Relaxed point defects in Mg12SbTe10I (Pmm2)

Each is one defect in a periodic cell, named by the atoms that it adds and removes. Nearby atoms may have rearranged, and its site needn't be the most stable one. Unless it was free, the lattice is the bulk crystal's, which may come from another functional.

Mg in place of one Te atom (I4Mg49Sb4Te39, charge +1, atomic moments summing to 0.3 μB), relaxed in r2SCAN+rVV10:
96
Lattice="0 9.203 0 -9.1368 4.6015 0 0 0 38.0058" pbc="T T T"
Mg -9.096 4.588 0.04
Mg -4.615 4.615 0.02
Sb -9.132 6.923 1.559
Sb -4.593 6.95 1.571
Sb -9.114 11.447 1.576
Sb -4.578 11.489 1.551
Mg -2.288 2.304 3.323
Mg -6.864 6.918 3.331
Mg -2.286 6.902 3.31
Mg -6.84 11.488 3.331
Te -6.852 4.601 4.86
Te -2.281 4.607 4.864
Te -6.85 9.203 4.893
Te -2.286 9.2 4.86
Mg -9.134 4.599 6.504
Mg -4.571 4.604 6.507
Mg -0.003 4.606 6.52
Mg -4.561 9.2 6.521
Te -4.565 2.304 8.076
Te -0.002 2.299 8.072
Te -4.566 6.899 8.082
Te 0 6.907 8.079
Mg -2.282 2.304 9.707
Mg -6.856 6.9 9.705
Mg -2.282 6.905 9.712
Mg -6.85 11.504 9.705
Te -6.852 4.601 11.28
Te -2.281 4.603 11.281
Te -6.852 9.202 11.277
Te -2.283 9.207 11.281
Mg -9.136 4.602 12.898
Mg -4.567 4.602 12.896
Mg -9.134 9.204 12.898
Mg -4.569 9.203 12.895
Te -4.567 2.3 14.474
Te -9.136 6.903 14.477
Te -4.567 6.902 14.474
Te 0 6.903 14.478
Mg -2.284 2.3 16.087
Mg -6.85 6.902 16.085
Mg -2.284 6.902 16.088
Mg -6.851 11.505 16.086
Te -6.85 4.602 17.677
Te -2.285 4.601 17.68
Te -6.849 9.203 17.674
Te -2.283 9.203 17.68
Mg -9.133 4.601 19.281
Mg -4.569 4.601 19.284
Mg -9.134 9.203 19.278
Mg -4.569 9.202 19.281
Te -9.133 6.903 20.879
Te -4.571 6.902 20.882
Te -9.133 11.502 20.881
Te -4.572 11.501 20.882
Mg -2.283 2.299 22.469
Mg -6.853 6.904 22.482
Mg -2.283 6.901 22.471
Mg -6.853 11.502 22.483
Te -6.851 4.602 24.089
Te -2.284 4.599 24.077
Te -6.849 9.203 24.095
Te -2.279 9.202 24.076
Mg -0.001 0 25.676
Mg -4.563 4.6 25.676
Mg -0.007 4.599 25.672
Mg -4.555 9.204 25.674
Te -4.556 2.3 27.298
Te -0.008 2.301 27.295
Te -4.556 6.902 27.294
Te -0.009 6.9 27.292
Mg -2.281 2.301 28.893
Mg -6.849 6.911 28.855
Mg -2.281 6.898 28.889
Mg -6.853 11.49 28.856
Te -6.846 4.599 30.459
Te -2.243 4.602 30.528
Te -6.85 9.199 30.5
Te -2.31 9.198 30.519
Mg -4.563 4.604 32.011
Mg -9.131 13.796 32.009
Mg -9.099 9.192 32.101
Mg -4.592 9.212 32.086
I -4.573 2.342 33.661
I -9.112 6.847 33.674
I -4.606 6.874 33.658
I -9.082 11.538 33.665
Mg -6.829 4.614 35.031
Te -6.852 9.201 36.246
Te -2.362 4.613 36.275
Te -2.201 9.188 36.277
Mg -2.284 2.3 37.837
Mg -6.857 6.84 37.846
Mg -6.855 11.566 37.84
Mg -0.007 4.595 37.909
Mg -2.283 6.9 37.87
Mg -4.56 9.208 37.91

Mg in place of one Te atom (I4Mg49Sb4Te39, charge -1, atomic moments summing to 0.2 μB), relaxed in r2SCAN+rVV10:
96
Lattice="0 9.203 0 -9.1368 4.6015 0 0 0 38.0058" pbc="T T T"
Mg -4.625 4.68 0.007
Mg -4.555 9.211 -0.003
Sb -9.049 6.783 1.469
Sb -4.528 2.34 1.58
Sb -9.107 11.432 1.628
Sb -4.503 6.968 1.703
Mg -2.197 2.25 3.223
Mg -6.845 6.899 3.25
Mg -2.212 6.875 3.344
Mg -6.81 11.479 3.252
Te -2.238 4.531 4.898
Te -6.826 4.588 4.871
Te -6.833 9.188 4.89
Te -2.231 9.204 4.92
Mg -9.084 4.601 6.486
Mg -4.542 4.571 6.45
Mg -9.105 9.19 6.484
Mg -4.541 9.189 6.461
Te -9.109 6.895 8.109
Te -4.552 6.879 8.073
Te -9.121 11.496 8.093
Te -4.564 11.486 8.091
Mg -2.276 2.292 9.672
Mg -6.823 6.89 9.682
Mg -2.276 6.895 9.669
Mg -6.843 11.489 9.683
Te -6.853 4.588 11.289
Te -2.289 4.596 11.281
Te -6.852 9.189 11.291
Te -2.291 9.195 11.281
Mg -4.571 4.593 12.882
Mg -0.008 4.593 12.878
Mg -4.571 9.196 12.885
Mg -0.008 9.196 12.877
Te -0.023 2.293 14.477
Te -4.587 6.893 14.477
Te -0.022 6.895 14.475
Te -4.586 11.498 14.478
Mg -2.306 2.301 16.086
Mg -6.876 6.9 16.081
Mg -2.306 6.9 16.084
Mg -6.876 11.503 16.081
Te -6.889 4.601 17.667
Te -2.32 4.602 17.673
Te -6.891 9.202 17.665
Te -2.322 9.201 17.669
Mg -4.608 4.604 19.287
Mg -0.036 4.605 19.29
Mg -4.609 9.205 19.284
Mg -0.039 9.206 19.285
Te -0.049 2.303 20.863
Te -4.619 6.906 20.862
Te -0.05 6.908 20.865
Te -4.619 11.505 20.86
Mg -2.338 2.304 22.489
Mg -6.904 6.904 22.495
Mg -2.338 6.909 22.492
Mg -6.903 11.516 22.494
Te -6.894 4.608 24.071
Te -2.358 4.605 24.054
Te -6.923 9.21 24.051
Te -2.34 9.21 24.057
Mg -4.616 4.609 25.732
Mg -0.076 4.617 25.69
Mg -4.638 9.212 25.679
Mg -0.05 9.216 25.698
Te -0.064 2.321 27.243
Te -0.075 6.913 27.247
Te -4.618 6.934 27.258
Te -4.629 11.49 27.261
Mg -2.341 2.219 28.921
Mg -6.916 6.928 28.873
Mg -2.347 7.019 28.938
Mg -6.93 11.513 28.876
Te -2.397 4.615 30.345
Te -6.92 4.622 30.416
Te -6.873 9.22 30.452
Te -2.104 9.229 30.541
Mg -0.112 4.587 31.923
Mg -4.465 9.279 31.907
Mg -4.655 4.659 32.01
Mg -8.263 4.609 32.909
I -4.509 7.003 33.494
I -4.591 2.345 33.565
I -0.37 2.438 33.559
I -0.225 6.724 33.573
Mg -6.63 4.741 35.287
Te -2.321 4.624 36.34
Te -6.795 9.194 36.286
Te -2.259 9.151 36.294
Mg -2.258 2.277 37.817
Mg -6.682 6.776 37.754
Mg -6.848 11.622 37.756
Mg -8.986 13.666 37.831
Mg -2.264 6.896 37.937
Mg -9.074 9.17 37.948

Mg in place of one Sb atom (I4Mg49Sb3Te40, charge +1, atomic moments summing to 0.5 μB), relaxed in r2SCAN+rVV10:
96
Lattice="0 9.203 0 -9.1368 4.6015 0 0 0 38.0058" pbc="T T T"
Mg -4.457 4.305 0.033
Mg -2.228 1.892 0.073
Mg -6.9 6.505 0.051
Mg -9.13 8.78 0.737
Sb -4.506 6.637 1.632
Sb -4.639 11.199 1.632
Sb -9.125 11.721 1.596
Mg -0.006 0.934 2.211
Mg -2.434 2.645 3.234
Mg -6.723 7.287 3.23
Mg -2.29 7.066 3.316
Mg -6.835 11.682 3.323
Te -6.956 4.881 4.738
Te -2.188 9.457 4.747
Te -2.284 4.806 4.913
Te -6.875 9.431 4.932
Mg 0 0.148 6.525
Mg -4.633 4.804 6.455
Mg -4.517 9.406 6.458
Mg -0.016 4.711 6.569
Te -4.58 2.494 8.009
Te -4.566 7.094 8.007
Te -0.007 2.415 8.099
Te -0.007 7.047 8.055
Mg -2.316 2.42 9.705
Mg -6.833 7.024 9.703
Mg -2.299 7.015 9.692
Mg -6.851 11.613 9.692
Te -6.84 4.71 11.244
Te -2.303 9.31 11.247
Te -2.293 4.716 11.253
Te -6.851 9.317 11.257
Mg -0.002 0.077 12.877
Mg -4.57 4.673 12.902
Mg -0.004 4.678 12.892
Mg -4.572 9.273 12.904
Te 0 2.37 14.449
Te 0 6.979 14.449
Te -4.57 2.369 14.461
Te -4.571 6.968 14.462
Mg -2.282 2.341 16.085
Mg -6.857 6.941 16.087
Mg -2.282 6.944 16.084
Mg -6.856 11.545 16.086
Te -6.856 4.639 17.659
Te -2.28 4.64 17.653
Te -6.856 9.241 17.656
Te -2.281 9.242 17.655
Mg 0 0.017 19.28
Mg -4.566 4.618 19.271
Mg 0 4.618 19.277
Mg -4.568 9.219 19.271
Te -4.567 2.314 20.852
Te -9.134 6.917 20.86
Te -4.567 6.916 20.852
Te -9.134 11.517 20.86
Mg -2.285 2.299 22.464
Mg -6.848 6.902 22.464
Mg -2.284 6.9 22.464
Mg -6.848 11.503 22.464
Te -6.851 4.598 24.057
Te -2.286 4.596 24.058
Te -6.849 9.2 24.057
Te -2.284 9.198 24.057
Mg 0.001 4.577 25.647
Mg -4.57 4.576 25.658
Mg -4.567 9.178 25.657
Mg 0.001 9.181 25.65
Te 0.001 6.873 27.249
Te -9.134 6.876 27.253
Te -4.573 6.873 27.264
Te -4.568 11.474 27.263
Mg -2.278 2.251 28.844
Mg -2.28 6.847 28.839
Mg -6.859 6.851 28.848
Mg -6.859 11.448 28.841
Te -2.277 9.144 30.448
Te -6.863 4.541 30.453
Te -2.276 4.547 30.459
Te -6.864 9.149 30.462
Mg -4.574 4.516 32.001
Mg -0.002 4.507 32.039
Mg -4.565 9.121 32.001
Mg -0.003 9.107 32.024
I -0.004 2.194 33.615
I -4.592 6.815 33.583
I -0.002 6.805 33.639
I -4.544 11.415 33.592
Te -6.629 4.403 36.199
Te -2.481 9.006 36.19
Te -7.126 8.877 36.635
Te -2.015 4.281 36.663
Mg -9.126 13.586 37.325
Mg -6.858 11.347 37.848
Mg -2.266 6.757 37.852
Mg -4.677 8.907 37.99

Mg in place of one Sb atom (I4Mg49Sb3Te40, charge +3), relaxed in r2SCAN+rVV10:
96
Lattice="0 9.203 0 -9.1368 4.6015 0 0 0 38.0058" pbc="T T T"
Mg -6.891 6.701 0.011
Mg -2.2 2.065 0.095
Mg -9.126 9.114 0.086
Sb -9.123 11.664 1.418
Sb -4.454 6.786 1.468
Sb -4.686 11.313 1.492
Mg -0.032 0.621 2.526
Mg -2.263 6.932 3.197
Mg -6.873 11.52 3.208
Mg -2.724 2.482 3.375
Mg -6.391 7.105 3.384
Te -7.014 4.723 4.66
Te -2.158 9.311 4.692
Te -2.276 4.72 4.836
Te -6.908 9.317 4.855
Mg -4.581 4.719 6.492
Mg -4.593 9.321 6.501
Mg -0.01 0.082 6.605
Mg -0.029 4.632 6.589
Te -4.581 2.415 7.982
Te -4.579 7.012 7.982
Te -0.008 6.961 8.041
Te -0.009 2.356 8.099
Mg -2.3 6.953 9.732
Mg -6.854 11.559 9.733
Mg -2.318 2.357 9.756
Mg -6.836 6.963 9.756
Te -6.839 4.651 11.252
Te -2.298 4.659 11.256
Te -2.306 9.248 11.251
Te -6.845 9.264 11.256
Mg -0.004 0.032 12.914
Mg -4.57 4.629 12.945
Mg -0.003 4.636 12.923
Mg -4.574 9.23 12.946
Te -4.569 2.327 14.48
Te -0.002 2.33 14.459
Te -4.571 6.928 14.481
Te -0.001 6.937 14.463
Mg -2.279 2.316 16.118
Mg -6.861 6.913 16.119
Mg -2.28 6.919 16.119
Mg -6.858 11.517 16.119
Te -6.857 4.613 17.689
Te -2.281 4.617 17.687
Te -6.857 9.215 17.687
Te -2.281 9.219 17.687
Mg -0.001 0.005 19.316
Mg -4.568 4.607 19.308
Mg -0.001 4.607 19.315
Mg -4.569 9.208 19.308
Te -4.57 2.307 20.889
Te -0.004 2.307 20.895
Te -4.571 6.909 20.89
Te -0.003 6.908 20.894
Mg -2.287 2.3 22.495
Mg -6.853 6.902 22.494
Mg -2.288 6.902 22.493
Mg -6.852 11.504 22.493
Te -6.855 4.601 24.088
Te -2.286 4.602 24.089
Te -6.854 9.204 24.087
Te -2.285 9.202 24.088
Mg -4.571 4.597 25.684
Mg 0 4.601 25.684
Mg -4.569 9.199 25.684
Mg -0.002 9.199 25.685
Te -0.001 2.299 27.303
Te -4.575 6.897 27.304
Te -0.001 6.9 27.308
Te -4.566 11.499 27.303
Mg -2.281 2.296 28.881
Mg -6.858 6.896 28.884
Mg -2.291 6.893 28.878
Mg -6.848 11.495 28.879
Te -6.848 4.589 30.522
Te -2.284 4.596 30.525
Te -6.856 9.195 30.526
Te -2.286 9.193 30.517
Mg -4.567 9.192 32.044
Mg -0.001 9.155 32.042
Mg -4.567 4.592 32.053
Mg -0.002 4.579 32.058
I 0 2.251 33.647
I -4.481 6.894 33.698
I -9.13 11.469 33.74
I -4.63 11.484 33.697
Te -6.678 4.629 36.142
Te -2.387 9.247 36.141
Te -6.985 8.964 36.345
Te -2.159 4.325 36.403
Mg -9.104 13.664 37.329
Mg -2.291 6.844 37.542
Mg -6.816 11.445 37.567
Mg -4.62 9.057 37.847
Mg -4.5 4.438 37.947

Mg in place of one Sb atom (I4Mg49Sb3Te40, charge -1), relaxed in r2SCAN+rVV10:
96
Lattice="0 9.203 0 -9.1368 4.6015 0 0 0 38.0058" pbc="T T T"
Mg -4.664 8.916 0.001
Mg -2.16 1.852 0.141
Mg -4.44 4.303 0.111
Mg -6.936 6.511 0.051
Mg -9.082 8.612 0.9
Sb -4.501 6.668 1.674
Sb -4.639 11.196 1.693
Sb -9.111 11.768 1.67
Mg -9.095 5.745 1.993
Mg -2.236 2.649 3.124
Mg -6.9 7.453 3.055
Mg -2.284 7.147 3.318
Mg -6.832 11.737 3.335
Te -6.918 4.966 4.767
Te -2.314 4.826 4.923
Te -2.277 9.483 4.881
Te -6.856 9.481 5.007
Mg -9.132 4.771 6.43
Mg -4.652 4.839 6.395
Mg -0.04 4.745 6.489
Mg -4.532 9.43 6.485
Te -0.012 2.442 8.106
Te -4.585 2.546 8.078
Te -4.586 7.101 8.082
Te -0.012 7.077 8.077
Mg -2.297 7.045 9.639
Mg -6.865 11.641 9.642
Mg -2.306 2.454 9.651
Mg -6.861 7.042 9.66
Te -6.862 4.729 11.282
Te -2.288 4.744 11.278
Te -6.861 9.341 11.28
Te -2.3 9.341 11.27
Mg -0.014 0.09 12.847
Mg -4.575 4.687 12.848
Mg -0.007 4.694 12.856
Mg -4.576 9.287 12.851
Te -4.575 2.38 14.465
Te -0.006 2.385 14.466
Te -4.576 6.981 14.467
Te -0.006 6.99 14.469
Mg -2.291 2.344 16.051
Mg -6.859 6.942 16.053
Mg -2.292 6.945 16.052
Mg -6.857 11.546 16.053
Te -6.857 4.638 17.661
Te -2.289 4.64 17.656
Te -6.858 9.239 17.658
Te -2.29 9.243 17.657
Mg -0.005 0.006 19.254
Mg -4.571 4.607 19.257
Mg -0.005 4.607 19.253
Mg -4.573 9.208 19.256
Te -0.005 2.303 20.849
Te -0.005 6.904 20.849
Te -4.571 6.904 20.851
Te -4.573 11.505 20.851
Mg -2.289 2.274 22.459
Mg -6.857 6.877 22.458
Mg -2.288 6.876 22.46
Mg -6.858 11.48 22.459
Te -6.859 4.574 24.045
Te -2.294 4.571 24.044
Te -6.856 9.175 24.042
Te -2.292 9.174 24.046
Mg -4.576 4.544 25.668
Mg -0.006 4.542 25.658
Mg -4.574 9.146 25.669
Mg -0.007 9.148 25.665
Te -0.001 2.242 27.238
Te -4.573 6.84 27.245
Te -0.005 6.838 27.231
Te -4.569 11.443 27.245
Mg -2.282 2.218 28.873
Mg -6.859 6.818 28.878
Mg -2.283 6.808 28.867
Mg -6.863 11.411 28.865
Te -6.873 4.503 30.424
Te -2.282 4.512 30.437
Te -6.847 9.115 30.437
Te -2.268 9.107 30.42
Mg -4.589 4.468 32.039
Mg -4.543 9.077 32.046
Mg -9.131 9.076 32.062
Mg -0.004 9.081 32.077
I -4.613 6.766 33.526
I -4.511 11.372 33.538
I -9.135 6.78 33.576
I -9.13 11.366 33.572
Te -6.577 4.324 36.214
Te -2.47 8.934 36.189
Te -7.085 8.918 36.616
Te -1.987 4.291 36.735
Mg -9.095 13.713 37.417
Mg -2.218 6.756 37.952
Mg -6.878 11.326 37.952

Mg in place of one Sb atom (I4Mg49Sb3Te40, charge +2, atomic moments summing to 0.2 μB), relaxed in r2SCAN+rVV10:
96
Lattice="0 9.203 0 -9.1368 4.6015 0 0 0 38.0058" pbc="T T T"
Mg -4.464 4.388 0.08
Mg -6.922 6.621 0.117
Mg -2.201 1.982 0.167
Mg -9.122 9.06 0.283
Sb -9.12 11.752 1.393
Sb -4.451 6.733 1.594
Sb -4.701 11.262 1.603
Mg -0.019 0.743 2.381
Mg -2.22 6.976 3.249
Mg -2.589 2.478 3.323
Mg -6.572 7.135 3.311
Mg -6.915 11.568 3.261
Te -7.008 4.755 4.704
Te -2.148 9.333 4.742
Te -2.246 4.72 4.832
Te -6.922 9.334 4.871
Mg -4.592 4.733 6.44
Mg -4.563 9.33 6.462
Mg -0.027 4.646 6.597
Mg -9.135 4.695 6.611
Te -4.579 2.43 7.96
Te -4.574 7.018 7.963
Te -0.009 2.371 8.112
Te -0.009 6.974 8.057
Mg -2.329 2.375 9.735
Mg -6.823 6.979 9.736
Mg -2.312 6.968 9.717
Mg -6.839 11.571 9.713
Te -6.833 4.664 11.236
Te -2.301 4.673 11.246
Te -6.838 9.279 11.245
Te -2.309 9.265 11.237
Mg -0.002 0.045 12.891
Mg -4.571 4.642 12.934
Mg -0.001 4.649 12.905
Mg -4.57 9.244 12.935
Te 0 2.34 14.436
Te -0.002 6.951 14.44
Te -4.567 2.339 14.465
Te -4.569 6.94 14.465
Mg -2.275 2.327 16.1
Mg -6.861 6.925 16.101
Mg -2.278 6.929 16.101
Mg -6.859 11.529 16.101
Te -6.856 4.624 17.659
Te -2.279 4.627 17.655
Te -6.857 9.226 17.656
Te -2.279 9.228 17.656
Mg 0 0.009 19.291
Mg -4.566 4.611 19.28
Mg 0 4.61 19.29
Mg -4.568 9.213 19.28
Te -4.568 2.309 20.861
Te -0.001 2.308 20.872
Te -4.569 6.911 20.861
Te -0.001 6.909 20.872
Mg -2.288 2.302 22.475
Mg -6.849 6.907 22.474
Mg -2.288 6.904 22.473
Mg -6.85 11.508 22.473
Te -6.853 4.605 24.081
Te -2.289 4.603 24.081
Te -6.849 9.207 24.081
Te -2.286 9.203 24.082
Mg -4.572 4.596 25.674
Mg 0 4.599 25.661
Mg -4.567 9.198 25.675
Mg -0.001 9.201 25.666
Te -0.001 2.3 27.294
Te -4.576 6.896 27.311
Te -0.001 6.897 27.293
Te -4.563 11.498 27.312
Mg -2.273 2.301 28.873
Mg -6.865 6.897 28.873
Mg -2.282 6.89 28.861
Mg -6.858 11.49 28.861
Te -6.857 4.584 30.51
Te -2.264 4.601 30.531
Te -6.874 9.199 30.528
Te -2.276 9.19 30.504
Mg -4.569 4.59 32.029
Mg -4.567 9.194 32.02
Mg -0.001 9.165 32.038
Mg 0 4.571 32.091
I -0.005 2.235 33.675
I -4.531 6.895 33.655
I -4.591 11.486 33.659
I -9.131 11.5 33.79
Te -6.572 4.601 36.194
Te -2.508 9.2 36.183
Te -2.133 4.301 36.533
Te -7.018 8.923 36.469
Mg -9.111 13.427 36.958
Mg -2.347 6.822 37.679
Mg -6.768 11.416 37.673
Mg -4.67 8.995 37.987
